Relaxed structures: P63mc Ru7B3(11-20) on Pm-3n Cr3Si(110)

1 cell of Ru7B3(11-20) on 2 of Cr3Si(110), with [0001] along [001]; the film is strained by −2.2% and −5.0% in the plane and +3.5% along its normal. The learned potential PET-MAD placed the film on the substrate, for up to three pairs of terminations. DFT then relaxed up to 6 Å on each side of the interface, with the rest of the substrate held and the rest of the film rigid, and the same atoms of each slab alone.

The interface (24 B, 48 Cr, 56 Ru and 16 Si atoms), relaxed in r2SCAN+rVV10:
144
Lattice="4.4659 0 0 0 12.6315 0 0 0 40.32" pbc="T T F"
Si 2.236 3.178 6.708
Si 0.004 6.297 6.707
Si 2.236 9.493 6.708
Si 0.004 12.612 6.707
Cr 0.003 3.904 7.388
Cr 2.236 5.572 7.389
Cr 0.003 10.22 7.388
Cr 2.236 11.888 7.389
Cr 1.115 1.581 8.219
Cr 3.352 1.579 8.22
Cr 1.115 7.896 8.219
Cr 3.352 7.895 8.22
Cr 2.233 4.001 8.978
Cr 0 5.474 8.977
Cr 2.233 10.316 8.978
Cr 0 11.79 8.977
Si 0.001 3.162 9.776
Si 2.232 6.313 9.775
Si 0.001 9.478 9.776
Si 2.232 12.628 9.775
Cr 4.465 0.798 10.555
Cr 2.233 2.359 10.555
Cr 4.465 7.114 10.555
Cr 2.233 8.675 10.555
Cr 1.115 4.736 11.352
Cr 3.35 4.737 11.352
Cr 1.115 11.052 11.352
Cr 3.35 11.053 11.352
Cr 2.233 0.79 12.129
Cr 0 2.368 12.129
Cr 2.233 7.105 12.129
Cr 0 8.684 12.129
Si 0 0 12.918
Si 2.233 3.158 12.918
Si 0 6.316 12.918
Si 2.233 9.474 12.918
Cr 0.003 3.94 13.73
Cr 2.234 5.501 13.715
Cr 4.464 10.296 13.693
Cr 2.231 11.863 13.716
Cr 1.137 1.58 14.532
Cr 3.361 1.578 14.533
Cr 1.102 7.887 14.467
Cr 3.33 7.884 14.467
Cr 2.249 3.922 15.328
Cr 4.452 5.509 15.288
Cr 2.218 10.287 15.265
Cr 0.006 11.879 15.306
Si 2.211 6.281 16.035
Si 4.444 9.512 15.972
Si 2.255 0.038 16.137
Si 0.025 3.118 16.135
Cr 2.178 8.702 16.757
Cr 4.408 7.076 16.854
Cr 0.054 0.766 17.013
Cr 2.295 2.393 17.03
Cr 1.086 4.719 17.67
Cr 1.09 11.06 17.682
Cr 3.321 11.054 17.652
Cr 3.441 4.77 17.751
Cr 4.283 8.767 18.172
Cr 1.997 7.053 18.28
Cr 2.375 0.757 18.529
Cr 0.135 2.363 18.517
Ru 1.954 9.143 19.366
B 0.271 4.127 19.594
B 2.419 11.568 19.567
Ru 2.485 3.228 19.72
Ru 0.307 0.011 19.776
Ru 1.788 5.69 20.011
Ru 3.997 7.359 19.966
Ru 4.166 10.232 20.003
Ru 2.542 0.821 21.119
Ru 0.297 2.4 21.148
Ru 3.936 4.961 21.334
B 2.901 9.038 21.411
Ru 1.784 10.852 21.429
B 0.667 6.67 21.611
B 0.685 0.465 21.988
B 2.861 2.751 21.953
Ru 1.715 4.433 22.332
Ru 2.607 7.109 22.325
Ru 0.381 8.712 22.306
Ru 4.015 11.415 22.363
Ru 3.999 1.056 23.702
Ru 1.767 2.146 23.723
Ru 3.995 3.716 23.696
B 2.873 5.537 23.726
Ru 2.619 9.432 23.71
B 0.678 10.285 23.73
Ru 0.373 6.38 23.753
Ru 1.786 12.129 23.752
Ru 2.595 7.134 25.148
Ru 1.744 4.522 25.166
Ru 0.362 8.702 25.153
Ru 3.974 11.313 25.163
B 0.682 0.396 25.385
B 2.913 2.803 25.385
B 0.685 6.712 25.915
B 2.914 9.12 25.916
Ru 0.363 2.384 26.146
Ru 3.975 5.001 26.14
Ru 1.742 10.834 26.137
Ru 2.593 0.819 26.152
Ru 0.371 0.043 27.581
Ru 2.608 3.156 27.577
B 0.636 3.954 27.579
Ru 1.766 5.785 27.579
Ru 3.994 7.369 27.577
Ru 1.76 8.459 27.58
Ru 3.998 10.045 27.58
B 2.87 11.875 27.577
Ru 2.624 0.815 29.032
Ru 0.391 2.384 29.034
Ru 3.97 4.994 29.008
Ru 1.74 10.837 29.009
B 0.674 6.7 29.223
B 2.907 9.128 29.222
B 0.684 0.369 29.72
B 2.913 2.829 29.716
Ru 2.604 7.125 29.942
Ru 0.372 8.704 29.943
Ru 1.738 4.528 30.005
Ru 3.971 11.305 30.006
Ru 4.015 1.049 31.447
Ru 1.782 2.147 31.446
Ru 4.005 3.688 31.381
B 2.887 5.588 31.426
Ru 0.335 6.424 31.371
Ru 2.573 9.408 31.367
B 0.653 10.242 31.424
Ru 1.773 12.142 31.388
Ru 1.648 4.556 32.794
Ru 3.883 11.272 32.799
Ru 2.573 7.145 32.886
Ru 0.341 8.692 32.883
B 0.456 0.341 33.474
Ru 2.57 0.784 33.538
Ru 0.335 2.418 33.535
B 2.689 2.86 33.468
B 0.572 6.658 33.476
B 2.797 9.173 33.474
Ru 3.888 4.939 33.688
Ru 1.657 10.896 33.696

The strained slab of P63mc Ru7B3(11-20) alone (24 B and 56 Ru atoms), relaxed in r2SCAN+rVV10:
80
Lattice="4.4659 0 0 0 12.6315 0 0 0 26.88" pbc="T T F"
B 0.591 3.988 6.478
B 2.823 11.879 6.477
Ru 1.742 5.812 6.644
Ru 3.968 7.421 6.594
Ru 1.734 8.446 6.59
Ru 3.976 10.056 6.644
Ru 0.299 0.017 6.653
Ru 2.532 3.22 6.653
Ru 2.578 0.866 7.913
Ru 0.345 2.369 7.915
Ru 3.928 4.961 7.911
Ru 1.696 10.906 7.911
B 0.644 6.683 8.176
B 2.875 9.182 8.173
B 0.678 0.409 8.702
B 2.911 2.826 8.702
Ru 1.704 4.505 8.895
Ru 2.624 7.154 8.875
Ru 0.392 8.713 8.871
Ru 3.937 11.362 8.895
B 2.832 5.587 10.331
Ru 2.599 9.467 10.35
B 0.598 10.277 10.331
Ru 3.992 1.077 10.374
Ru 1.759 2.156 10.373
Ru 3.989 3.764 10.357
Ru 0.367 6.399 10.351
Ru 1.756 12.101 10.355
Ru 1.748 4.539 11.806
Ru 2.599 7.151 11.788
Ru 0.365 8.719 11.793
Ru 3.977 11.33 11.802
B 0.686 0.413 12.025
B 2.916 2.82 12.024
B 0.688 6.729 12.554
B 2.917 9.137 12.556
Ru 2.596 0.836 12.791
Ru 0.367 2.401 12.786
Ru 3.978 5.018 12.779
Ru 1.745 10.851 12.776
Ru 0.374 0.06 14.221
Ru 2.612 3.173 14.216
B 0.639 3.971 14.219
Ru 1.769 5.802 14.218
Ru 3.997 7.386 14.217
Ru 1.763 8.476 14.219
Ru 4.001 10.062 14.219
B 2.874 11.892 14.216
Ru 3.974 5.011 15.648
Ru 1.743 10.853 15.649
Ru 2.628 0.831 15.672
Ru 0.395 2.4 15.673
B 0.677 6.717 15.862
B 2.91 9.145 15.862
B 0.688 0.386 16.359
B 2.917 2.845 16.356
Ru 1.741 4.545 16.644
Ru 2.607 7.142 16.581
Ru 0.376 8.72 16.582
Ru 3.974 11.321 16.645
Ru 4.008 3.704 18.021
Ru 0.339 6.441 18.01
Ru 2.576 9.425 18.007
Ru 1.776 12.158 18.028
Ru 4.018 1.066 18.086
Ru 1.786 2.164 18.086
B 2.891 5.604 18.066
B 0.657 10.258 18.064
Ru 1.652 4.573 19.433
Ru 3.886 11.289 19.439
Ru 2.577 7.162 19.525
Ru 0.344 8.709 19.522
B 0.459 0.358 20.114
B 2.692 2.877 20.108
B 0.575 6.675 20.115
B 2.8 9.19 20.114
Ru 2.574 0.801 20.177
Ru 0.338 2.434 20.174
Ru 3.891 4.956 20.327
Ru 1.661 10.913 20.335

The interface (24 B, 48 Cr, 56 Ru and 16 Si atoms), relaxed in r2SCAN+rVV10:
144
Lattice="4.4659 0 0 0 12.6315 0 0 0 40.32" pbc="T T F"
Si 2.236 3.178 6.738
Si 0.004 6.297 6.737
Si 2.236 9.493 6.738
Si 0.004 12.612 6.737
Cr 0.003 3.904 7.418
Cr 2.236 5.572 7.42
Cr 0.003 10.22 7.418
Cr 2.236 11.888 7.42
Cr 1.115 1.581 8.249
Cr 1.115 7.896 8.249
Cr 3.352 1.579 8.25
Cr 3.352 7.895 8.25
Cr 2.233 4.001 9.008
Cr 0 5.474 9.007
Cr 2.233 10.316 9.008
Cr 0 11.79 9.007
Si 0.001 3.162 9.806
Si 2.232 6.313 9.805
Si 0.001 9.478 9.806
Si 2.232 12.628 9.805
Cr 4.465 0.798 10.585
Cr 2.233 2.359 10.585
Cr 4.465 7.114 10.585
Cr 2.233 8.675 10.585
Cr 1.115 4.736 11.382
Cr 3.35 4.737 11.382
Cr 1.115 11.052 11.382
Cr 3.35 11.053 11.382
Cr 2.233 0.79 12.159
Cr 0 2.368 12.159
Cr 2.233 7.105 12.159
Cr 0 8.684 12.159
Si 0 0 12.948
Si 2.233 3.158 12.948
Si 0 6.316 12.948
Si 2.233 9.474 12.948
Cr 0 3.956 13.747
Cr 2.236 5.525 13.749
Cr 0.003 10.264 13.749
Cr 2.233 11.833 13.746
Cr 1.115 1.569 14.512
Cr 3.348 1.588 14.512
Cr 1.132 7.899 14.532
Cr 3.365 7.89 14.532
Cr 2.229 3.928 15.303
Cr 0.013 5.556 15.343
Cr 2.247 10.233 15.343
Cr 4.462 11.861 15.303
Si 2.259 0.024 16.102
Si 0.026 3.133 16.101
Si 2.242 6.348 16.101
Si 0.009 9.44 16.101
Cr 4.453 0.834 16.923
Cr 2.22 2.323 16.923
Cr 0.061 7.124 17.045
Cr 2.294 8.665 17.045
Cr 3.313 4.635 17.517
Cr 1.08 11.154 17.517
Cr 1.073 4.723 17.741
Cr 3.305 11.065 17.741
Cr 2.448 6.545 18.479
Cr 0.217 9.243 18.479
Cr 2.198 0.83 18.645
Cr 4.431 2.327 18.645
B 4.441 0.009 18.883
B 2.209 3.147 18.883
Ru 0.267 7.022 19.721
Ru 2.501 8.767 19.72
Ru 3.927 4.42 19.765
Ru 1.696 11.369 19.766
B 2.784 6.759 20.547
B 0.552 9.028 20.547
Ru 1.682 4.951 20.575
Ru 3.916 10.837 20.574
Ru 2.594 2.284 20.75
Ru 0.361 0.873 20.75
B 2.768 3.903 22.082
Ru 3.937 5.744 22.098
Ru 1.705 10.043 22.098
B 0.537 11.885 22.081
Ru 2.572 0.019 22.16
Ru 0.337 3.138 22.16
Ru 1.679 7.349 22.191
Ru 3.912 8.438 22.191
Ru 0.365 0.775 23.624
Ru 2.598 2.381 23.625
Ru 1.717 4.975 23.585
Ru 3.951 10.813 23.585
B 2.917 6.682 23.791
B 0.685 9.104 23.79
B 2.858 0.362 24.289
B 0.624 2.794 24.29
Ru 3.951 4.516 24.545
Ru 1.72 11.271 24.545
Ru 0.329 7.137 24.633
Ru 2.564 8.65 24.632
Ru 1.741 1.032 26.002
Ru 3.973 2.122 26.004
Ru 1.745 3.708 26.005
B 0.618 5.537 26.001
Ru 2.584 6.338 26.006
Ru 0.356 9.45 26.001
B 2.849 10.248 26.004
Ru 3.979 12.079 26.004
Ru 3.958 4.5 27.448
Ru 0.342 7.112 27.43
Ru 2.575 8.68 27.435
Ru 1.721 11.291 27.444
B 2.896 0.374 27.667
B 0.66 2.782 27.666
B 2.898 6.691 28.196
B 0.661 9.098 28.198
Ru 0.34 0.797 28.433
Ru 2.577 2.362 28.428
Ru 1.722 4.979 28.421
Ru 3.955 10.812 28.418
Ru 2.581 0.031 29.843
Ru 0.349 3.127 29.841
B 2.849 3.939 29.848
Ru 3.976 5.767 29.843
Ru 1.73 7.338 29.833
Ru 3.963 8.448 29.832
Ru 1.743 10.022 29.843
B 0.618 11.847 29.848
Ru 0.356 0.778 31.26
Ru 2.591 2.377 31.263
Ru 1.7 5.003 31.293
Ru 3.934 10.783 31.293
B 2.892 6.712 31.509
B 0.659 9.074 31.507
B 2.872 0.377 32
B 0.637 2.778 31.997
Ru 0.365 7.11 32.244
Ru 2.598 8.676 32.244
Ru 3.924 4.504 32.268
Ru 1.69 11.285 32.269
Ru 1.735 3.656 33.508
Ru 2.538 6.252 33.514
Ru 0.306 9.532 33.512
Ru 3.968 12.13 33.51
Ru 1.688 1.057 33.582
Ru 3.92 2.104 33.583
B 0.609 5.512 33.679
B 2.846 10.28 33.675

The strained slab of P63mc Ru7B3(11-20) alone (24 B and 56 Ru atoms), relaxed in r2SCAN+rVV10:
80
Lattice="4.4659 0 0 0 12.6315 0 0 0 26.88" pbc="T T F"
Ru 3.861 4.59 6.422
Ru 1.629 11.199 6.422
B 2.623 6.645 6.63
Ru 0.305 7.043 6.63
Ru 2.538 8.745 6.63
B 0.39 9.143 6.629
B 2.839 0.254 6.704
B 0.606 2.903 6.705
Ru 0.317 0.821 7.415
Ru 2.55 2.337 7.415
Ru 1.65 4.913 7.427
Ru 3.884 10.875 7.426
Ru 3.995 5.774 8.739
Ru 1.763 10.015 8.738
B 2.887 3.918 8.818
Ru 1.751 7.343 8.777
Ru 3.984 8.446 8.777
B 0.655 11.87 8.818
Ru 2.585 0.064 8.856
Ru 0.351 3.093 8.856
Ru 1.726 5.003 10.202
Ru 3.96 10.785 10.201
Ru 0.347 0.8 10.255
Ru 2.58 2.357 10.255
B 2.953 6.677 10.457
B 0.721 9.11 10.455
B 2.888 0.36 11.001
B 0.654 2.797 11.002
Ru 3.957 4.516 11.203
Ru 0.377 7.133 11.248
Ru 2.611 8.655 11.247
Ru 1.726 11.272 11.203
Ru 1.753 1.032 12.658
Ru 3.985 2.122 12.661
Ru 1.757 3.708 12.661
B 0.629 5.537 12.658
Ru 2.595 6.338 12.662
Ru 0.367 9.45 12.658
B 2.861 10.248 12.66
Ru 3.991 12.079 12.66
Ru 3.969 4.5 14.104
Ru 0.354 7.112 14.086
Ru 2.587 8.68 14.091
Ru 1.732 11.291 14.101
B 2.907 0.374 14.323
B 0.672 2.782 14.323
B 2.91 6.691 14.853
B 0.673 9.098 14.854
Ru 0.352 0.797 15.09
Ru 2.588 2.362 15.084
Ru 1.734 4.979 15.078
Ru 3.967 10.812 15.075
Ru 2.592 0.031 16.499
Ru 0.361 3.127 16.498
B 2.86 3.939 16.505
Ru 3.988 5.767 16.5
Ru 1.742 7.338 16.489
Ru 3.974 8.448 16.488
Ru 1.754 10.022 16.5
B 0.629 11.847 16.504
Ru 0.367 0.778 17.917
Ru 2.602 2.377 17.919
Ru 1.712 5.003 17.949
Ru 3.946 10.783 17.95
B 2.904 6.712 18.165
B 0.67 9.074 18.163
B 2.884 0.377 18.657
B 0.649 2.778 18.654
Ru 3.936 4.504 18.925
Ru 0.377 7.11 18.901
Ru 2.61 8.676 18.901
Ru 1.702 11.285 18.925
Ru 1.699 1.057 20.238
Ru 3.931 2.104 20.239
Ru 1.747 3.656 20.165
Ru 2.55 6.252 20.17
Ru 0.317 9.532 20.169
Ru 3.98 12.13 20.166
B 0.621 5.512 20.336
B 2.858 10.28 20.331

The interface (24 B, 48 Cr, 56 Ru and 16 Si atoms), relaxed in r2SCAN+rVV10:
144
Lattice="4.4659 0 0 0 12.6315 0 0 0 40.96" pbc="T T F"
Si 2.236 3.178 6.65
Si 0.004 6.297 6.649
Si 2.236 9.493 6.65
Si 0.004 12.612 6.649
Cr 0.003 3.904 7.33
Cr 2.236 5.572 7.331
Cr 0.003 10.22 7.33
Cr 2.236 11.888 7.331
Cr 1.115 1.581 8.161
Cr 3.352 1.579 8.162
Cr 1.115 7.896 8.161
Cr 3.352 7.895 8.162
Cr 2.233 4.001 8.92
Cr 0 5.474 8.919
Cr 2.233 10.316 8.92
Cr 0 11.79 8.919
Si 0.001 3.162 9.718
Si 2.232 6.313 9.717
Si 0.001 9.478 9.718
Si 2.232 12.628 9.717
Cr 4.465 0.798 10.497
Cr 2.233 2.359 10.496
Cr 4.465 7.114 10.497
Cr 2.233 8.675 10.496
Cr 1.115 4.736 11.294
Cr 3.35 4.737 11.294
Cr 1.115 11.052 11.294
Cr 3.35 11.053 11.294
Cr 2.233 0.79 12.07
Cr 0 2.368 12.07
Cr 2.233 7.105 12.07
Cr 0 8.684 12.07
Si 0 0 12.86
Si 2.233 3.158 12.86
Si 0 6.316 12.86
Si 2.233 9.474 12.86
Cr 0.006 10.271 13.635
Cr 2.24 11.832 13.636
Cr 4.456 3.953 13.676
Cr 2.222 5.51 13.684
Cr 1.116 1.599 14.431
Cr 3.36 1.602 14.434
Cr 1.11 7.876 14.443
Cr 3.327 7.871 14.451
Cr 2.258 10.232 15.21
Cr 0.022 11.874 15.172
Cr 2.209 3.913 15.26
Cr 4.412 5.54 15.284
Si 2.258 0.102 15.966
Si 0.026 9.41 15.955
Si 0.005 3.105 16.062
Si 2.148 6.327 16.067
Cr 0.023 0.825 16.891
Cr 2.256 2.32 16.958
Cr 4.345 7.101 16.981
Cr 2.255 8.696 17.04
Cr 3.425 11.14 17.301
Cr 1.194 11.157 17.33
Cr 3.275 4.639 17.52
Cr 1.034 4.629 17.652
Cr 0.254 9.338 18.342
Cr 1.687 6.708 18.469
Cr 2.293 0.572 18.565
Cr 0.055 2.315 18.635
Ru 0.078 12.326 19.281
Ru 2.28 3.046 19.483
Ru 2.498 10.53 19.468
Ru 3.605 7.833 19.603
Ru 3.798 5.336 19.683
B 1.628 8.551 19.692
B 1.437 4.892 19.919
B 3.536 1.381 20.535
Ru 1.325 6.762 20.936
Ru 0.278 9.917 20.858
B 1.401 11.678 20.941
Ru 1.415 1.107 21.141
Ru 0.087 3.345 21.131
B 3.741 7.081 21.563
Ru 2.507 9.051 21.735
Ru 3.437 12.075 21.66
Ru 2.372 4.408 21.93
B 1.367 2.57 22.784
B 3.736 10.342 22.945
Ru 3.377 1.816 22.955
Ru 0.198 5.556 22.986
Ru 1.267 11.21 23.043
Ru 0.319 8.352 23.061
Ru 2.467 6.723 23.208
Ru 1.25 0.933 24.399
Ru 0.374 3.478 24.421
Ru 3.497 11.988 24.427
Ru 2.602 9.351 24.472
B 1.647 5.134 24.577
B 3.715 7.623 24.75
B 3.779 1.322 25.212
B 1.55 11.546 25.21
Ru 2.607 3.036 25.432
Ru 3.458 5.652 25.447
Ru 1.229 7.217 25.442
Ru 0.374 9.834 25.436
Ru 2.625 0.661 26.875
Ru 0.397 2.247 26.875
B 3.736 4.077 26.872
Ru 1.236 4.877 26.877
Ru 3.474 7.99 26.872
B 1.502 8.787 26.875
Ru 2.631 10.618 26.875
Ru 0.393 12.202 26.873
Ru 2.61 3.039 28.319
Ru 3.46 5.651 28.301
Ru 1.227 7.219 28.306
Ru 0.373 9.83 28.315
B 3.778 1.321 28.537
B 1.548 11.545 28.538
B 1.549 5.219 29.035
B 3.786 7.636 29.044
Ru 3.472 11.962 29.234
Ru 1.24 0.915 29.264
Ru 0.375 3.52 29.287
Ru 2.597 9.325 29.265
B 3.758 10.354 30.644
Ru 1.22 11.219 30.627
Ru 3.473 1.638 30.714
B 1.54 2.466 30.704
Ru 2.655 4.328 30.704
Ru 0.387 5.908 30.684
Ru 0.375 8.545 30.707
Ru 2.634 6.998 30.759
Ru 3.428 11.92 32.003
Ru 1.264 0.815 32.095
Ru 0.387 3.493 32.114
Ru 2.491 9.383 32.112
B 1.535 5.274 32.338
B 3.625 7.734 32.698
Ru 1.225 7.264 32.921
B 3.599 1.113 33.007
Ru 2.613 2.939 33.036
Ru 3.51 5.657 33.035
B 1.698 11.38 32.994
Ru 0.258 9.811 33.121
Ru 0.26 12.152 34.177
Ru 0.413 2.112 34.278
Ru 1.221 4.734 34.279
B 3.746 3.988 34.405

The strained slab of P63mc Ru7B3(11-20) alone (24 B and 56 Ru atoms), relaxed in r2SCAN+rVV10:
80
Lattice="4.4659 0 0 0 12.6315 0 0 0 28.8" pbc="T T F"
B 1.347 8.837 6.775
Ru 3.308 8.189 6.92
Ru 2.618 10.746 6.944
Ru 0.014 12.464 6.939
B 3.84 1.405 8.185
Ru 2.486 2.99 8.233
Ru 1.142 7.196 8.203
Ru 0.29 9.91 8.183
Ru 3.351 5.53 8.311
B 1.388 11.701 8.255
B 1.24 5.089 8.353
B 3.623 7.555 8.844
Ru 2.523 9.322 9.146
Ru 0.246 3.446 9.188
Ru 3.38 12.01 9.206
Ru 1.131 0.886 9.274
Ru 2.579 4.307 10.524
Ru 0.322 5.83 10.469
Ru 0.334 8.518 10.509
B 3.675 10.381 10.528
Ru 3.373 1.608 10.581
B 1.496 2.487 10.604
Ru 2.551 6.922 10.58
Ru 1.175 11.195 10.575
Ru 1.168 0.87 12.001
Ru 0.31 3.532 11.965
Ru 2.556 9.316 11.987
Ru 3.414 11.932 12.008
B 1.494 5.217 12.207
B 3.744 7.628 12.203
B 3.72 1.299 12.744
B 1.491 11.523 12.743
Ru 2.548 3.013 12.965
Ru 3.399 5.63 12.98
Ru 1.17 7.195 12.974
Ru 0.315 9.812 12.968
Ru 2.566 0.638 14.408
Ru 0.338 2.224 14.408
B 3.677 4.054 14.405
Ru 1.177 4.854 14.409
Ru 3.415 7.967 14.405
B 1.442 8.765 14.407
Ru 2.572 10.596 14.407
Ru 0.334 12.18 14.405
Ru 3.401 5.629 15.833
Ru 1.168 7.197 15.838
Ru 0.314 9.808 15.848
Ru 2.551 3.017 15.851
B 3.719 1.298 16.07
B 1.489 11.522 16.07
B 1.49 5.197 16.567
B 3.727 7.613 16.576
Ru 1.181 0.893 16.797
Ru 0.316 3.498 16.82
Ru 2.538 9.303 16.797
Ru 3.413 11.94 16.766
Ru 3.413 1.615 18.247
B 1.48 2.444 18.236
Ru 2.596 4.305 18.236
Ru 0.328 5.885 18.216
Ru 0.316 8.523 18.24
B 3.699 10.332 18.177
Ru 1.161 11.197 18.16
Ru 2.575 6.975 18.292
Ru 3.369 11.897 19.535
Ru 1.205 0.793 19.628
Ru 0.328 3.47 19.646
Ru 2.432 9.36 19.644
B 1.476 5.252 19.871
B 3.566 7.712 20.231
B 3.539 1.091 20.54
Ru 1.166 7.242 20.454
B 1.639 11.357 20.527
Ru 2.554 2.917 20.569
Ru 3.451 5.634 20.567
Ru 0.198 9.789 20.654
Ru 0.201 12.129 21.71
Ru 0.354 2.09 21.811
Ru 1.162 4.711 21.812
B 3.687 3.966 21.938
